Relaxed structures from a DFT study of Ag at the Σ5 (210)[001] symmetric tilt grain boundary in fcc Ir

They can include metastable forms and reference structures, such as a clean host or a free molecule. Learned potentials proposed many of the starting structures, and made any amorphous part.

A periodic cell (Ir150), relaxed in r2SCAN with the first 25 atoms held:
150
Lattice="9.6125 4.2988 0 0 8.5976 0 0 0 26.6006" pbc="T T T"
Ir 0 0.479 1.174
Ir 1.923 4.778 1.174
Ir 5.767 4.778 1.174
Ir 3.845 9.077 1.174
Ir 7.69 9.077 1.174
Ir 0 3.017 1.84
Ir 3.845 3.017 1.84
Ir 1.923 7.316 1.84
Ir 5.767 7.316 1.84
Ir 7.69 11.615 1.84
Ir 0 2.996 24.702
Ir 3.845 2.996 24.702
Ir 1.923 7.295 24.702
Ir 5.767 7.295 24.702
Ir 7.69 11.594 24.702
Ir 0 0.45 25.368
Ir 1.923 4.749 25.368
Ir 5.767 4.749 25.368
Ir 3.845 9.048 25.368
Ir 7.69 9.048 25.368
Ir 1.922 2.208 26.577
Ir 0 6.507 26.577
Ir 3.845 6.507 26.577
Ir 7.69 6.507 26.577
Ir 5.767 10.806 26.577
Ir 1.922 1.3 2.748
Ir 0 5.598 2.748
Ir 3.845 5.598 2.749
Ir 7.69 5.598 2.748
Ir 5.768 9.897 2.749
Ir 1.922 3.858 3.645
Ir 5.768 3.858 3.645
Ir 0 8.157 3.644
Ir 3.845 8.157 3.645
Ir 7.69 8.157 3.644
Ir 0 2.157 4.453
Ir 3.845 2.157 4.453
Ir 1.922 6.456 4.453
Ir 5.768 6.455 4.453
Ir 7.69 10.754 4.453
Ir 0 4.731 5.327
Ir 3.845 4.731 5.327
Ir 7.689 4.731 5.327
Ir 1.922 9.03 5.327
Ir 5.767 9.03 5.327
Ir 1.922 3.016 6.231
Ir 5.768 3.016 6.231
Ir 0 7.315 6.23
Ir 3.845 7.315 6.231
Ir 7.69 7.315 6.23
Ir 0 1.308 7.009
Ir 1.922 5.606 7.009
Ir 5.767 5.606 7.009
Ir 3.845 9.905 7.009
Ir 7.69 9.905 7.009
Ir 0 3.89 7.914
Ir 3.845 3.89 7.914
Ir 7.691 3.89 7.914
Ir 1.923 8.189 7.914
Ir 5.768 8.189 7.914
Ir 1.923 2.166 8.788
Ir 0 6.465 8.788
Ir 3.845 6.465 8.789
Ir 7.69 6.465 8.788
Ir 5.768 10.764 8.788
Ir 0 0.466 9.594
Ir 1.922 4.765 9.594
Ir 5.768 4.765 9.594
Ir 3.845 9.063 9.594
Ir 7.69 9.063 9.594
Ir 0 3.021 10.492
Ir 3.845 3.022 10.491
Ir 1.923 7.32 10.492
Ir 5.768 7.32 10.492
Ir 7.69 11.619 10.492
Ir 1.922 1.302 11.402
Ir 0 5.601 11.402
Ir 3.845 5.6 11.402
Ir 7.69 5.601 11.402
Ir 5.767 9.899 11.402
Ir 1.922 3.846 12.066
Ir 5.768 3.846 12.066
Ir 0 8.145 12.066
Ir 3.845 8.145 12.066
Ir 7.69 8.145 12.066
Ir 0 2.093 13.271
Ir 3.845 2.094 13.271
Ir 1.923 6.391 13.271
Ir 5.768 6.391 13.271
Ir 7.691 10.691 13.271
Ir 1.924 3.828 14.473
Ir 5.77 3.827 14.473
Ir 0.002 8.126 14.473
Ir 3.847 8.126 14.472
Ir 7.692 8.126 14.473
Ir 1.924 1.287 15.139
Ir 0.001 5.586 15.139
Ir 3.846 5.586 15.139
Ir 7.691 5.586 15.139
Ir 5.769 9.885 15.139
Ir 0.001 3.005 16.048
Ir 3.846 3.006 16.048
Ir 1.924 7.304 16.048
Ir 5.769 7.304 16.048
Ir 7.691 11.603 16.047
Ir 0.001 0.446 16.943
Ir 1.923 4.745 16.944
Ir 5.769 4.745 16.943
Ir 3.846 9.043 16.943
Ir 7.691 9.044 16.943
Ir 1.923 2.146 17.752
Ir 0.001 6.445 17.752
Ir 3.846 6.445 17.751
Ir 7.691 6.445 17.752
Ir 5.768 10.744 17.752
Ir 0.001 3.871 18.626
Ir 3.846 3.871 18.627
Ir 7.692 3.87 18.626
Ir 1.924 8.169 18.626
Ir 5.769 8.169 18.626
Ir 0 1.286 19.53
Ir 1.923 5.585 19.529
Ir 5.768 5.585 19.529
Ir 3.845 9.884 19.529
Ir 7.69 9.884 19.53
Ir 1.924 2.993 20.308
Ir 5.769 2.993 20.308
Ir 0.001 7.292 20.308
Ir 3.846 7.292 20.308
Ir 7.691 7.292 20.308
Ir 0 4.709 21.213
Ir 3.845 4.709 21.213
Ir 7.69 4.709 21.213
Ir 1.922 9.007 21.213
Ir 5.768 9.007 21.213
Ir 0.001 2.134 22.087
Ir 3.845 2.134 22.087
Ir 1.923 6.432 22.087
Ir 5.768 6.432 22.087
Ir 7.691 10.731 22.087
Ir 1.923 3.833 22.895
Ir 5.768 3.833 22.894
Ir 0 8.132 22.895
Ir 3.845 8.132 22.894
Ir 7.69 8.132 22.895
Ir 1.922 1.276 23.79
Ir 0 5.575 23.79
Ir 3.845 5.575 23.79
Ir 7.69 5.575 23.79
Ir 5.768 9.874 23.79

A slab (AgIr149), relaxed in r2SCAN with the first 25 atoms held:
150
Lattice="9.6125 4.2988 0 0 8.5976 0 0 0 38" pbc="T T F"
Ir 3.841 2.992 17.566
Ir 1.919 7.29 17.566
Ir 5.764 7.291 17.566
Ir 9.609 7.291 17.566
Ir 7.686 11.589 17.566
Ir 1.919 4.738 18.228
Ir 5.764 4.738 18.228
Ir 9.609 4.738 18.228
Ir 3.841 9.037 18.228
Ir 7.686 9.037 18.228
Ir 1.919 2.225 19.44
Ir 3.841 6.523 19.44
Ir 7.686 6.523 19.44
Ir 5.764 10.822 19.44
Ir 9.609 10.822 19.44
Ir 1.919 4.814 20.633
Ir 5.764 4.814 20.633
Ir 9.609 4.814 20.633
Ir 3.841 9.113 20.633
Ir 7.686 9.113 20.633
Ir 3.841 3.043 21.301
Ir 1.919 7.341 21.301
Ir 5.764 7.341 21.301
Ir 9.609 7.341 21.301
Ir 7.686 11.64 21.301
Ag 3.842 2.127 6.157
Ir 0.016 2.104 6.514
Ir 1.906 6.413 6.505
Ir 5.783 6.412 6.504
Ir 7.672 10.701 6.514
Ir 0.001 8.126 7.24
Ir 7.684 8.125 7.241
Ir 1.867 3.847 7.26
Ir 5.82 3.847 7.261
Ir 3.844 8.059 7.291
Ir 1.938 1.235 7.995
Ir 3.844 5.492 7.964
Ir 7.695 5.533 7.995
Ir 5.747 9.833 7.993
Ir 9.603 9.831 7.994
Ir 3.842 3.012 8.912
Ir 1.916 7.306 8.935
Ir 5.77 7.306 8.935
Ir 9.597 7.301 8.927
Ir 7.702 11.599 8.927
Ir 0.006 0.43 9.804
Ir 1.924 4.725 9.804
Ir 5.761 4.725 9.805
Ir 3.843 9.04 9.782
Ir 7.68 9.028 9.804
Ir 1.925 2.127 10.602
Ir 3.843 6.422 10.61
Ir 7.693 6.426 10.621
Ir 5.761 10.725 10.602
Ir 9.605 10.726 10.621
Ir 3.842 3.847 11.492
Ir 7.693 3.852 11.483
Ir 1.921 8.146 11.491
Ir 5.763 8.145 11.49
Ir 9.604 8.151 11.483
Ir 1.915 5.562 12.368
Ir 5.769 5.562 12.368
Ir 9.611 5.564 12.374
Ir 3.841 9.862 12.369
Ir 7.685 9.863 12.373
Ir 1.917 2.974 13.168
Ir 5.768 2.974 13.168
Ir 3.842 7.274 13.17
Ir 7.686 7.273 13.174
Ir 9.61 11.572 13.174
Ir 3.842 4.692 14.065
Ir 7.686 4.698 14.086
Ir 1.919 8.999 14.085
Ir 5.764 9 14.085
Ir 9.61 8.997 14.086
Ir 3.842 2.117 14.944
Ir 1.92 6.417 14.941
Ir 5.764 6.418 14.941
Ir 9.609 6.418 14.94
Ir 7.687 10.717 14.941
Ir 1.921 3.821 15.751
Ir 5.762 3.821 15.751
Ir 3.842 8.115 15.751
Ir 7.686 8.118 15.752
Ir 9.61 12.416 15.752
Ir 3.841 5.568 16.65
Ir 1.919 1.274 16.657
Ir 7.686 5.57 16.656
Ir 5.762 9.871 16.657
Ir 9.608 9.869 16.656
Ir 1.919 1.323 22.217
Ir 3.841 5.622 22.217
Ir 7.686 5.621 22.217
Ir 5.763 9.92 22.217
Ir 9.608 9.92 22.217
Ir 1.92 3.885 23.098
Ir 5.765 3.885 23.098
Ir 3.842 8.184 23.097
Ir 7.687 8.183 23.097
Ir 9.61 12.482 23.097
Ir 3.841 2.182 23.914
Ir 1.919 6.481 23.914
Ir 5.764 6.481 23.914
Ir 9.608 6.481 23.914
Ir 7.686 10.779 23.914
Ir 3.842 4.752 24.798
Ir 7.687 4.752 24.798
Ir 1.92 9.051 24.798
Ir 5.765 9.051 24.798
Ir 9.61 9.051 24.798
Ir 1.919 3.038 25.672
Ir 5.764 3.038 25.672
Ir 3.841 7.337 25.672
Ir 7.686 7.337 25.672
Ir 9.609 11.636 25.672
Ir 1.92 5.63 26.498
Ir 5.765 5.63 26.498
Ir 9.61 5.63 26.498
Ir 3.842 9.929 26.498
Ir 7.687 9.929 26.498
Ir 3.842 3.907 27.381
Ir 7.687 3.907 27.381
Ir 1.919 8.205 27.381
Ir 5.764 8.206 27.381
Ir 9.609 8.206 27.381
Ir 1.921 2.207 28.215
Ir 3.843 6.506 28.215
Ir 7.688 6.506 28.215
Ir 5.766 10.805 28.215
Ir 9.611 10.805 28.215
Ir 1.919 4.791 29.068
Ir 5.764 4.791 29.068
Ir 9.609 4.791 29.068
Ir 3.842 9.09 29.068
Ir 7.687 9.089 29.068
Ir -0.001 3.008 30.011
Ir 3.844 3.008 30.011
Ir 1.922 7.307 30.011
Ir 5.767 7.307 30.011
Ir 7.689 11.606 30.011
Ir 1.921 1.307 30.763
Ir 3.843 5.605 30.763
Ir 7.688 5.606 30.763
Ir 5.766 9.904 30.763
Ir 9.611 9.904 30.763
Ir 1.922 3.89 31.499
Ir 5.767 3.89 31.499
Ir 0 8.189 31.499
Ir 3.845 8.189 31.499
Ir 7.69 8.189 31.499

A slab (AgIr149), relaxed in r2SCAN with the first 25 atoms held:
150
Lattice="9.6125 4.2988 0 0 8.5976 0 0 0 38" pbc="T T F"
Ir 3.841 2.992 17.566
Ir 1.919 7.29 17.566
Ir 5.764 7.291 17.566
Ir 9.609 7.291 17.566
Ir 7.686 11.589 17.566
Ir 1.919 4.738 18.228
Ir 5.764 4.738 18.228
Ir 9.609 4.738 18.228
Ir 3.841 9.037 18.228
Ir 7.686 9.037 18.228
Ir 1.919 2.225 19.44
Ir 3.841 6.523 19.44
Ir 7.686 6.523 19.44
Ir 5.764 10.822 19.44
Ir 9.609 10.822 19.44
Ir 1.919 4.814 20.633
Ir 5.764 4.814 20.633
Ir 9.609 4.814 20.633
Ir 3.841 9.113 20.633
Ir 7.686 9.113 20.633
Ir 3.841 3.043 21.301
Ir 1.919 7.341 21.301
Ir 5.764 7.341 21.301
Ir 9.609 7.341 21.301
Ir 7.686 11.64 21.301
Ir 0.024 2.109 6.528
Ir 1.907 6.42 6.511
Ir 5.782 6.419 6.51
Ir 7.665 10.706 6.528
Ir 0.012 8.141 7.243
Ir 7.674 8.141 7.243
Ir 1.868 3.842 7.277
Ir 5.818 3.841 7.279
Ir 3.844 8.076 7.303
Ir 1.97 1.26 7.986
Ir 3.844 5.487 7.96
Ir 7.691 5.538 7.995
Ir 9.607 9.836 7.994
Ir 5.715 9.857 7.983
Ir 3.842 3.001 8.867
Ir 1.919 7.315 8.935
Ir 5.767 7.315 8.935
Ir 9.59 7.303 8.931
Ir 7.709 11.602 8.931
Ir 0.004 0.435 9.806
Ir 1.927 4.73 9.805
Ir 5.758 4.729 9.806
Ir 7.681 9.033 9.807
Ir 3.843 9.051 9.78
Ir 1.927 2.135 10.599
Ir 3.842 6.428 10.614
Ir 7.692 6.433 10.62
Ir 5.759 10.732 10.598
Ir 9.606 10.732 10.62
Ir 3.842 3.853 11.496
Ir 7.696 3.858 11.482
Ir 1.922 8.151 11.49
Ir 5.762 8.151 11.489
Ir 9.601 8.157 11.482
Ir -0.001 1.271 12.374
Ir 1.915 5.564 12.363
Ir 5.768 5.564 12.363
Ir 3.841 9.87 12.366
Ir 7.684 9.869 12.374
Ir 1.914 2.979 13.165
Ir 5.77 2.979 13.164
Ir -0.001 7.278 13.175
Ir 3.842 7.281 13.171
Ir 7.685 7.278 13.175
Ir 3.842 4.696 14.065
Ir 7.686 4.703 14.085
Ir 1.919 9.004 14.085
Ir 5.764 9.004 14.084
Ir 9.61 9.002 14.085
Ir 3.842 2.12 14.945
Ir 1.919 6.421 14.941
Ir 5.765 6.421 14.942
Ir 9.609 6.421 14.94
Ir 7.687 10.72 14.941
Ir 1.921 3.824 15.749
Ir 5.762 3.824 15.749
Ir 3.842 8.117 15.75
Ir 7.686 8.12 15.752
Ir 9.611 12.419 15.752
Ir 3.841 5.568 16.645
Ir 1.919 1.276 16.657
Ir 7.686 5.572 16.656
Ir 5.763 9.873 16.657
Ir 9.608 9.871 16.656
Ir 1.919 1.322 22.217
Ir 3.841 5.625 22.21
Ir 7.686 5.622 22.217
Ir 5.763 9.92 22.218
Ir 9.608 9.921 22.217
Ir 1.921 3.884 23.098
Ir 5.764 3.884 23.098
Ir 3.842 8.185 23.097
Ir 7.687 8.183 23.098
Ir 9.61 12.482 23.098
Ir 3.841 2.181 23.916
Ir 1.92 6.48 23.915
Ir 5.762 6.48 23.916
Ir 9.608 6.481 23.914
Ir 7.686 10.78 23.914
Ir 3.842 4.753 24.796
Ir 7.687 4.753 24.797
Ir 1.919 9.051 24.799
Ir 5.765 9.051 24.799
Ir 9.61 9.052 24.797
Ir 1.919 3.037 25.669
Ir 5.763 3.038 25.669
Ir 3.841 7.338 25.672
Ir 7.687 7.338 25.675
Ir 9.608 11.636 25.675
Ir 1.922 5.634 26.492
Ir 5.763 5.634 26.493
Ir 9.608 5.63 26.499
Ir 3.842 9.925 26.5
Ir 7.688 9.928 26.499
Ir -0.001 3.908 27.379
Ir 3.842 3.908 27.383
Ir 7.684 3.908 27.379
Ir 1.918 8.209 27.382
Ir 5.765 8.209 27.382
Ir 1.92 2.207 28.218
Ir 3.843 6.508 28.223
Ir 7.689 6.506 28.216
Ir 5.766 10.804 28.218
Ir 9.611 10.805 28.217
Ir 1.916 4.798 29.063
Ir 5.767 4.798 29.063
Ir 9.61 4.792 29.072
Ir 3.842 9.081 29.072
Ir 7.686 9.09 29.072
Ir 3.844 3.036 29.939
Ir 0.003 3.017 30.008
Ir 1.917 7.313 30.015
Ir 5.771 7.313 30.015
Ir 7.685 11.614 30.009
Ir 1.892 1.306 30.777
Ir 0.004 5.602 30.768
Ir 3.843 5.62 30.765
Ir 7.683 5.602 30.768
Ir 5.794 9.904 30.776
Ir 1.932 3.9 31.514
Ir 5.757 3.9 31.515
Ir 3.844 8.159 31.513
Ir 7.703 8.178 31.502
Ir 9.599 12.477 31.502
Ag 3.844 2.147 32.622

A slab (Ir150), relaxed in r2SCAN with the first 25 atoms held:
150
Lattice="9.6125 4.2988 0 0 8.5976 0 0 0 38" pbc="T T F"
Ir 3.841 2.992 17.566
Ir 1.919 7.29 17.566
Ir 5.764 7.291 17.566
Ir 9.609 7.291 17.566
Ir 7.686 11.589 17.566
Ir 1.919 4.738 18.228
Ir 5.764 4.738 18.228
Ir 9.609 4.738 18.228
Ir 3.841 9.037 18.228
Ir 7.686 9.037 18.228
Ir 1.919 2.225 19.44
Ir 3.841 6.523 19.44
Ir 7.686 6.523 19.44
Ir 5.764 10.822 19.44
Ir 9.609 10.822 19.44
Ir 1.919 4.814 20.633
Ir 5.764 4.814 20.633
Ir 9.609 4.814 20.633
Ir 3.841 9.113 20.633
Ir 7.686 9.113 20.633
Ir 3.841 3.043 21.301
Ir 1.919 7.341 21.301
Ir 5.764 7.341 21.301
Ir 9.609 7.341 21.301
Ir 7.686 11.64 21.301
Ir 0.024 2.105 6.528
Ir 1.907 6.417 6.512
Ir 5.781 6.416 6.511
Ir 7.665 10.702 6.528
Ir 0.012 8.137 7.243
Ir 7.674 8.137 7.244
Ir 1.868 3.839 7.278
Ir 5.818 3.837 7.279
Ir 3.844 8.073 7.303
Ir 1.97 1.256 7.986
Ir 3.844 5.483 7.96
Ir 7.691 5.534 7.996
Ir 9.607 9.832 7.995
Ir 5.715 9.853 7.984
Ir 3.842 2.997 8.868
Ir 1.919 7.311 8.936
Ir 5.767 7.312 8.936
Ir 9.59 7.3 8.931
Ir 7.709 11.598 8.931
Ir 0.004 0.432 9.807
Ir 1.927 4.726 9.805
Ir 5.758 4.726 9.806
Ir 3.842 9.047 9.78
Ir 7.681 9.03 9.807
Ir 1.927 2.131 10.599
Ir 3.842 6.425 10.614
Ir 7.692 6.43 10.621
Ir 5.758 10.729 10.598
Ir 9.606 10.729 10.621
Ir 3.842 3.85 11.496
Ir 7.696 3.855 11.482
Ir 1.922 8.148 11.491
Ir 5.762 8.148 11.49
Ir 9.601 8.154 11.482
Ir 1.915 5.561 12.363
Ir 5.768 5.561 12.364
Ir 9.611 5.567 12.374
Ir 3.841 9.867 12.366
Ir 7.684 9.866 12.374
Ir 1.914 2.977 13.165
Ir 5.77 2.976 13.165
Ir -0.001 7.275 13.176
Ir 3.842 7.278 13.171
Ir 7.684 7.276 13.175
Ir 3.842 4.693 14.065
Ir 7.686 4.701 14.086
Ir 1.919 9.002 14.085
Ir 5.764 9.002 14.084
Ir 9.61 8.999 14.086
Ir 3.842 2.118 14.945
Ir 1.919 6.419 14.942
Ir 5.765 6.419 14.942
Ir 9.609 6.419 14.941
Ir 7.687 10.718 14.941
Ir 1.921 3.822 15.75
Ir 3.842 8.116 15.75
Ir 5.762 3.822 15.75
Ir 7.686 8.119 15.752
Ir 9.611 12.417 15.752
Ir 3.841 5.567 16.644
Ir 1.919 1.274 16.656
Ir 7.686 5.571 16.656
Ir 5.763 9.872 16.657
Ir 9.608 9.87 16.655
Ir 1.919 1.323 22.218
Ir 3.841 5.63 22.203
Ir 7.685 5.624 22.216
Ir 5.763 9.92 22.217
Ir 9.609 9.923 22.216
Ir 1.918 3.883 23.099
Ir 5.767 3.883 23.099
Ir 3.842 8.189 23.099
Ir 7.687 8.185 23.1
Ir 9.61 12.484 23.1
Ir 3.841 2.185 23.919
Ir 1.92 6.481 23.917
Ir 5.763 6.481 23.916
Ir 9.607 6.481 23.913
Ir 7.689 10.779 23.913
Ir 3.842 4.763 24.772
Ir 7.687 4.755 24.796
Ir 1.918 9.053 24.802
Ir 5.766 9.053 24.801
Ir 9.61 9.054 24.796
Ir 1.922 3.039 25.672
Ir 5.76 3.039 25.672
Ir 3.841 7.337 25.676
Ir 7.687 7.341 25.683
Ir 9.608 11.639 25.684
Ir 1.928 5.635 26.487
Ir 5.756 5.635 26.487
Ir 9.604 5.628 26.503
Ir 3.842 9.924 26.5
Ir 7.693 9.927 26.503
Ir 0.004 3.909 27.37
Ir 3.842 3.914 27.377
Ir 7.68 3.909 27.37
Ir 1.918 8.214 27.388
Ir 5.766 8.214 27.388
Ir 1.912 2.203 28.221
Ir 0.006 6.499 28.228
Ir 3.843 6.51 28.239
Ir 7.68 6.5 28.228
Ir 5.775 10.801 28.221
Ir 1.914 4.806 29.062
Ir 5.77 4.806 29.062
Ir 9.597 4.789 29.077
Ir 3.841 9.079 29.05
Ir 7.699 9.088 29.077
Ir 3.844 3.045 29.892
Ir 0.01 3.034 30.004
Ir 1.924 7.317 30.013
Ir 5.763 7.317 30.013
Ir 7.678 11.632 30.005
Ir 1.866 1.306 30.836
Ir 0.013 5.603 30.782
Ir 3.844 5.636 30.788
Ir 7.672 5.603 30.781
Ir 5.82 9.904 30.833
Ir 1.976 3.861 31.523
Ir 5.712 3.862 31.524
Ir 3.844 8.232 31.53
Ir 7.703 8.177 31.503
Ir 9.6 12.476 31.502
Ir 3.845 2.159 32.282

A slab (Ir150), relaxed in r2SCAN with the first 25 atoms held:
150
Lattice="9.6125 4.2988 0 0 8.5976 0 0 0 38" pbc="T T F"
Ir 3.841 2.992 17.566
Ir 1.919 7.29 17.566
Ir 5.764 7.291 17.566
Ir 9.609 7.291 17.566
Ir 7.686 11.589 17.566
Ir 1.919 4.738 18.228
Ir 5.764 4.738 18.228
Ir 9.609 4.738 18.228
Ir 3.841 9.037 18.228
Ir 7.686 9.037 18.228
Ir 1.919 2.225 19.44
Ir 3.841 6.523 19.44
Ir 7.686 6.523 19.44
Ir 5.764 10.822 19.44
Ir 9.609 10.822 19.44
Ir 1.919 4.814 20.633
Ir 5.764 4.814 20.633
Ir 9.609 4.814 20.633
Ir 3.841 9.113 20.633
Ir 7.686 9.113 20.633
Ir 3.841 3.043 21.301
Ir 1.919 7.341 21.301
Ir 5.764 7.341 21.301
Ir 9.609 7.341 21.301
Ir 7.686 11.64 21.301
Ir -0.001 2.116 6.498
Ir 3.844 2.118 6.497
Ir 1.922 6.416 6.497
Ir 5.767 6.416 6.497
Ir 7.69 10.714 6.498
Ir 1.921 3.825 7.242
Ir 5.765 3.825 7.242
Ir 3.843 8.124 7.243
Ir 7.688 8.123 7.242
Ir 9.611 12.422 7.242
Ir 1.921 1.227 7.984
Ir 3.843 5.526 7.984
Ir 7.688 5.526 7.984
Ir 5.766 9.825 7.984
Ir 9.611 9.824 7.984
Ir 3.843 3.01 8.925
Ir 1.92 7.309 8.925
Ir 5.765 7.309 8.925
Ir 9.61 7.309 8.925
Ir 7.688 11.608 8.925
Ir 1.92 4.729 9.799
Ir 5.765 4.729 9.799
Ir 9.61 4.729 9.799
Ir 3.843 9.028 9.799
Ir 7.688 9.028 9.799
Ir 1.92 2.125 10.61
Ir 3.842 6.424 10.61
Ir 7.687 6.424 10.61
Ir 5.765 10.723 10.61
Ir 9.61 10.723 10.61
Ir 3.842 3.848 11.489
Ir 7.687 3.848 11.489
Ir 1.92 8.146 11.49
Ir 5.765 8.146 11.49
Ir 9.61 8.146 11.489
Ir 1.919 5.562 12.367
Ir 5.764 5.562 12.367
Ir 9.609 5.562 12.367
Ir 3.841 9.861 12.367
Ir 7.686 9.861 12.367
Ir 1.92 2.975 13.17
Ir 5.765 2.975 13.17
Ir 3.842 7.274 13.17
Ir 7.687 7.274 13.17
Ir 9.61 11.572 13.17
Ir 3.842 4.7 14.085
Ir 7.687 4.7 14.085
Ir 1.919 8.999 14.085
Ir 5.764 8.999 14.085
Ir 9.609 8.999 14.085
Ir 3.842 2.119 14.94
Ir 1.919 6.418 14.94
Ir 5.764 6.418 14.94
Ir 9.609 6.418 14.94
Ir 7.687 10.717 14.94
Ir 1.919 3.819 15.751
Ir 5.764 3.819 15.751
Ir 3.842 8.118 15.751
Ir 7.687 8.118 15.751
Ir 9.609 12.417 15.751
Ir 1.918 1.273 16.656
Ir 3.841 5.572 16.656
Ir 7.686 5.572 16.656
Ir 5.763 9.871 16.656
Ir 9.608 9.871 16.656
Ir 1.919 1.323 22.217
Ir 3.841 5.621 22.217
Ir 7.686 5.621 22.217
Ir 5.763 9.92 22.217
Ir 9.608 9.92 22.217
Ir 1.92 3.885 23.098
Ir 5.765 3.885 23.098
Ir 3.842 8.184 23.098
Ir 7.687 8.184 23.098
Ir 9.61 12.482 23.098
Ir 3.841 2.182 23.914
Ir 1.919 6.481 23.914
Ir 5.763 6.481 23.914
Ir 9.608 6.481 23.914
Ir 7.686 10.78 23.914
Ir 3.842 4.752 24.798
Ir 7.687 4.752 24.798
Ir 1.92 9.051 24.798
Ir 5.765 9.051 24.798
Ir 9.61 9.051 24.798
Ir 1.919 3.038 25.672
Ir 5.764 3.038 25.672
Ir 3.841 7.337 25.672
Ir 7.686 7.337 25.672
Ir 9.609 11.636 25.672
Ir 1.92 5.63 26.498
Ir 5.765 5.63 26.498
Ir 9.61 5.63 26.498
Ir 3.842 9.929 26.498
Ir 7.687 9.929 26.498
Ir 3.842 3.907 27.381
Ir 7.687 3.907 27.381
Ir 1.919 8.206 27.381
Ir 5.764 8.206 27.381
Ir 9.609 8.206 27.381
Ir 1.921 2.207 28.215
Ir 3.843 6.506 28.215
Ir 7.688 6.506 28.215
Ir 5.766 10.805 28.215
Ir 9.611 10.805 28.215
Ir 1.919 4.791 29.068
Ir 5.764 4.791 29.068
Ir 9.609 4.791 29.068
Ir 3.842 9.09 29.068
Ir 7.687 9.09 29.068
Ir -0.001 3.009 30.011
Ir 3.844 3.009 30.011
Ir 1.922 7.307 30.011
Ir 5.766 7.307 30.011
Ir 7.689 11.606 30.011
Ir 1.921 1.307 30.764
Ir 3.843 5.606 30.764
Ir 7.688 5.606 30.764
Ir 5.766 9.904 30.764
Ir 9.611 9.904 30.764
Ir 1.922 3.891 31.499
Ir 5.767 3.891 31.499
Ir 0 8.189 31.499
Ir 3.845 8.189 31.499
Ir 7.69 8.189 31.499
